Relaxed structures from a DFT study of these cases:
- a (001) superlattice of perovskite SrTiO3 and BaTiO3; 2 and 2 cation planes in turn, stress-free
- perovskite BaTiO3; stress-free

They can include metastable forms, forms that only their symmetry keeps from distorting, and reference structures, such as a clean host or a free molecule. Many lattices were held, and may come from another functional. Learned potentials proposed many of the starting structures, and made any amorphous part.

A crystal, started in the perovskite structure (BaSrTi2O6), relaxed in PBEsol with the lattice free:
{"group": "Cm", "cell": {"a": 5.575, "b": 5.567, "c": 15.785, "beta": 90.15}, "sites": [["Ba", "2a", 0.0047, 0, 0.2471], ["Ba", "2a", 0.0057, 0, 0.5019], ["O", "2a", 0.0122, 0.5, 0.2429], ["O", "2a", 0.0128, 0.5, 0.4973], ["O", "2a", 0.0179, 0.5, 0.9946], ["O", "2a", 0.0184, 0.5, 0.7489], ["O", "4b", 0.265, 0.2489, 0.1154], ["O", "4b", 0.2652, 0.2488, 0.3718], ["O", "4b", 0.2664, 0.2495, 0.8714], ["O", "4b", 0.2666, 0.2492, 0.6278], ["Sr", "2a", 0.4981, 0.5, 0.9985], ["Sr", "2a", 0.4993, 0.5, 0.753], ["Ti", "2a", 0.4953, 0, 0.8766], ["Ti", "2a", 0.4957, 0, 0.1221], ["Ti", "2a", 0.4976, 0, 0.6316], ["Ti", "2a", 0.4982, 0, 0.3771]]}

A crystal, started in the perovskite structure (BaSrTi2O6), relaxed in r2SCAN+rVV10 with the lattice free:
{"group": "Cm", "cell": {"a": 5.585, "b": 5.578, "c": 15.839, "beta": 90.15}, "sites": [["Ba", "2a", 0.0051, 0, 0.2467], ["Ba", "2a", 0.006, 0, 0.5021], ["O", "2a", 0.0116, 0.5, 0.2423], ["O", "2a", 0.0121, 0.5, 0.4971], ["O", "2a", 0.0167, 0.5, 0.9942], ["O", "2a", 0.017, 0.5, 0.749], ["O", "4b", 0.2648, 0.2485, 0.1148], ["O", "4b", 0.2651, 0.2485, 0.3718], ["O", "4b", 0.2658, 0.2491, 0.8714], ["O", "4b", 0.266, 0.2489, 0.6285], ["Sr", "2a", 0.0003, 0, 0.9982], ["Sr", "2a", 0.0013, 0, 0.7532], ["Ti", "2a", 0.4963, 0, 0.1218], ["Ti", "2a", 0.4964, 0, 0.8768], ["Ti", "2a", 0.498, 0, 0.3774], ["Ti", "2a", 0.4982, 0, 0.6324]]}

A crystal, started in the perovskite structure (BaSrTi2O6), relaxed in LDA with the lattice free:
{"group": "Cm", "cell": {"a": 5.519, "b": 5.516, "c": 15.611, "beta": 90.06}, "sites": [["Ba", "2a", 0.0064, 0, 0.2466], ["Ba", "2a", 0.007, 0, 0.5015], ["O", "2a", 0.0114, 0.5, 0.2442], ["O", "2a", 0.0117, 0.5, 0.4984], ["O", "2a", 0.0161, 0.5, 0.9952], ["O", "2a", 0.0164, 0.5, 0.7495], ["O", "4b", 0.2626, 0.2495, 0.3722], ["O", "4b", 0.2632, 0.2495, 0.1158], ["O", "4b", 0.2641, 0.2497, 0.6284], ["O", "4b", 0.2643, 0.25, 0.8719], ["Sr", "2a", 0.0009, 0, 0.9976], ["Sr", "2a", 0.0016, 0, 0.7521], ["Ti", "2a", 0.001, 0.5, 0.6302], ["Ti", "2a", 0.0028, 0.5, 0.3757], ["Ti", "2a", 0.4986, 0, 0.8754], ["Ti", "2a", 0.4999, 0, 0.121]]}
